Relaxed surfaces of PdNiGe (P63/mmc)

Miller indices refer to the conventional cell with roughly a = 4.1 Å, c = 5.4 Å. A slab's termination, or an adsorbate's site, needn't be the most stable one. Unless it was free, the lattice is the bulk crystal's, which may come from another functional.

A (0001) slab (6 Ge, 6 Ni and 6 Pd atoms), relaxed in PBEsol with the first 6 atoms held:
18
Lattice="4.0591 0 0 -2.0295 3.5153 0 0 0 29.3097" pbc="T T F"
Ni 2.03 1.172 12.605
Ge 0 2.344 12.605
Pd 0 0 13.972
Ge 2.03 1.172 15.338
Ni 0 2.344 15.338
Pd 0 0 16.704
Ge 0 2.344 7.274
Ni 2.03 1.172 7.396
Pd 0 0 8.377
Ni 0 2.344 9.792
Ge 2.03 1.172 9.937
Pd 0 0 11.211
Ni 2.03 1.172 17.955
Ge 0 2.344 18.34
Pd 0 0 19.399
Ni 0 2.344 20.797
Ge 2.03 1.172 21.398
Pd 0 0 22.141

A (0001) slab (12 Ge, 12 Ni and 12 Pd atoms), relaxed in PBEsol with the first 14 atoms held:
36
Lattice="4.0591 0 0 0 7.0306 0 0 0 30.676" pbc="T T F"
Pd 0 0 12.605
Pd 2.03 3.515 12.605
Ge 2.03 1.172 13.972
Ni 0 2.344 13.972
Ge 0 4.687 13.972
Ni 2.03 5.859 13.972
Pd 0 0 15.338
Pd 2.03 3.515 15.338
Ni 2.03 1.172 16.704
Ge 0 2.344 16.704
Ni 0 4.687 16.704
Ge 2.03 5.859 16.704
Pd 0 0 18.071
Pd 2.03 3.515 18.071
Pd 0 6.875 7.333
Ge 2.03 1.162 8.014
Ge 0 4.623 8.461
Ni 0 2.257 8.568
Ni 2.03 5.871 8.819
Pd 2.03 3.401 9.749
Pd 0 0.047 9.965
Ge 0 2.34 11.086
Ni 0 4.664 11.091
Ge 2.03 5.848 11.249
Ni 2.03 1.183 11.381
Ni 0 2.333 19.295
Ge 0 4.698 19.427
Ge 2.03 1.175 19.59
Ni 2.03 5.882 19.585
Pd 2.03 3.468 20.711
Pd 0 0.115 20.927
Ni 0 4.675 21.857
Ni 2.03 1.258 22.108
Ge 2.03 5.922 22.215
Ge 0 2.354 22.662
Pd 2.03 3.671 23.343

A (10-12) slab (10 Ge, 10 Ni and 10 Pd atoms), relaxed in PBEsol with the first 6 atoms held:
30
Lattice="4.0591 0 0 0 8.905 0 0 0 23.629" pbc="T T F"
Ni 2.03 3.268 11.455
Ge 0 7.72 11.455
Pd 2.03 0.579 11.815
Pd 0 5.031 11.815
Ge 0 2.343 12.174
Ni 2.03 6.795 12.174
Ge 0 4.407 7.292
Pd 2.03 6.048 7.433
Ni 2.03 8.847 7.381
Ge 0 7.792 7.519
Pd 0 1.624 7.56
Ni 2.03 3.502 7.992
Ge 2.03 1.496 9.157
Ni 0 6.057 9.227
Pd 0 3.324 9.72
Pd 2.03 7.694 9.718
Ni 0 0.656 10.048
Ge 2.03 5.105 9.997
Ni 0 0.502 13.581
Ge 2.03 4.958 13.632
Pd 2.03 2.369 13.911
Pd 0 6.739 13.909
Ni 0 4.006 14.402
Ge 2.03 8.567 14.472
Ni 2.03 6.561 15.637
Ge 0 2.27 16.11
Pd 0 8.439 16.069
Ni 2.03 1.216 16.248
Pd 2.03 4.014 16.196
Ge 0 5.656 16.337

A (11-24) slab (20 Ge, 20 Ni and 20 Pd atoms), relaxed in PBEsol with the first 24 atoms held:
60
Lattice="7.0306 0 0 0 9.7865 0 0 0 24.4808" pbc="T T F"
Pd 3.515 1.369 10.54
Ni 2.344 3.815 10.54
Ge 4.687 3.815 10.54
Pd 3.515 6.262 10.54
Ge 2.344 8.708 10.54
Ni 4.687 8.708 10.54
Ge 1.172 2.132 11.674
Ni 5.859 2.132 11.674
Pd 0 4.578 11.674
Ni 1.172 7.025 11.674
Ge 5.859 7.025 11.674
Pd 0 9.471 11.674
Ni 2.344 0.448 12.807
Ge 4.687 0.448 12.807
Pd 3.515 2.895 12.807
Ge 2.344 5.341 12.807
Ni 4.687 5.341 12.807
Pd 3.515 7.788 12.807
Pd 0 1.211 13.941
Ni 1.172 3.658 13.941
Ge 5.859 3.658 13.941
Pd 0 6.104 13.941
Ge 1.172 8.551 13.941
Ni 5.859 8.551 13.941
Ge 6.17 3.755 7.06
Ge 0.861 8.648 7.06
Pd 0.395 1.384 7.281
Pd 6.635 6.277 7.281
Ni 1.395 4.27 7.663
Ni 5.636 9.163 7.663
Ni 4.838 1.886 7.86
Ni 2.193 6.78 7.86
Ge 2.573 2.302 8.202
Pd 4.013 4.519 8.177
Ge 4.457 7.195 8.202
Pd 3.018 9.413 8.177
Pd 6.812 3.093 9.398
Pd 0.218 7.986 9.398
Ge 5.854 0.7 9.546
Ge 1.177 5.594 9.546
Ni 1.166 0.834 9.662
Ni 5.864 5.727 9.662
Ni 4.681 1.746 14.819
Ni 2.349 6.639 14.819
Ge 2.339 1.879 14.935
Ge 4.692 6.773 14.935
Pd 3.733 4.38 15.083
Pd 3.297 9.273 15.083
Ge 6.089 0.278 16.279
Pd 6.533 2.954 16.303
Ge 0.942 5.171 16.279
Pd 0.498 7.847 16.303
Ni 1.323 0.693 16.62
Ni 5.708 5.587 16.62
Ni 2.121 3.203 16.818
Ni 4.91 8.096 16.818
Pd 3.911 1.196 17.2
Pd 3.12 6.089 17.2
Ge 4.376 3.718 17.421
Ge 2.654 8.611 17.421

A (10-13) slab (28 Ge, 28 Ni and 28 Pd atoms), relaxed in PBEsol with the first 30 atoms held:
84
Lattice="4.0591 0 0 0 23.7558 0 0 0 25.6023" pbc="T T F"
Ni 0 8.562 11.049
Ni 2.03 20.44 11.049
Pd 0 11.272 11.184
Pd 2.03 23.149 11.184
Ni 2.03 2.103 11.318
Ni 0 13.981 11.318
Ge 0 1.063 11.858
Ge 2.03 12.941 11.858
Pd 0 3.772 11.992
Pd 2.03 15.65 11.992
Ge 0 6.482 12.127
Ge 2.03 18.359 12.127
Ni 2.03 5.441 12.666
Ni 0 17.319 12.666
Pd 2.03 8.151 12.801
Pd 0 20.028 12.801
Ni 2.03 10.86 12.936
Ni 0 22.738 12.936
Ge 0 9.82 13.475
Ge 2.03 21.697 13.475
Pd 2.03 0.651 13.61
Pd 0 12.529 13.61
Ge 2.03 3.36 13.745
Ge 0 15.238 13.745
Ni 0 2.32 14.284
Ni 2.03 14.198 14.284
Pd 0 5.03 14.419
Pd 2.03 16.907 14.419
Ni 0 7.739 14.553
Ni 2.03 19.617 14.553
Pd 0 1.447 7.208
Ge 0 4.012 7.461
Ge 2.03 16.033 7.543
Pd 2.03 5.596 7.893
Pd 0 17.546 7.891
Ni 2.03 2.976 8.072
Ni 0 14.964 8.075
Ge 0 7.317 8.339
Ge 2.03 0.578 8.358
Ni 2.03 8.371 8.378
Ge 2.03 19.208 8.351
Ni 0 20.275 8.435
Pd 2.03 21.863 8.747
Pd 0 10 8.769
Ge 0 12.703 8.866
Ni 0 23.655 9.437
Ni 2.03 11.741 9.549
Pd 2.03 14.324 9.53
Ni 0 5.265 9.645
Pd 0 2.497 9.665
Ni 2.03 17.156 9.712
Ge 2.03 4.179 10.244
Ge 0 16.079 10.291
Pd 2.03 6.775 10.425
Ge 2.03 9.589 10.4
Pd 0 18.668 10.431
Ge 0 21.543 10.439
Ge 2.03 6.712 15.202
Pd 2.03 9.526 15.177
Ge 0 18.513 15.163
Pd 0 21.389 15.172
Ge 0 0.222 15.311
Ge 2.03 12.123 15.359
Pd 0 13.804 15.938
Ni 2.03 22.901 15.89
Ni 0 11.036 15.957
Pd 2.03 1.977 16.072
Ni 2.03 4.56 16.053
Ni 0 16.402 16.166
Ge 0 3.598 16.737
Pd 0 6.301 16.833
Pd 2.03 18.194 16.856
Ni 2.03 7.93 17.224
Ge 2.03 15.723 17.244
Ni 0 19.781 17.168
Ge 0 8.984 17.263
Ge 2.03 20.849 17.251
Ni 0 1.337 17.527
Ni 2.03 13.325 17.53
Pd 2.03 10.705 17.71
Pd 0 22.511 17.711
Ge 2.03 0.268 18.06
Ge 0 12.289 18.141
Pd 0 14.854 18.394
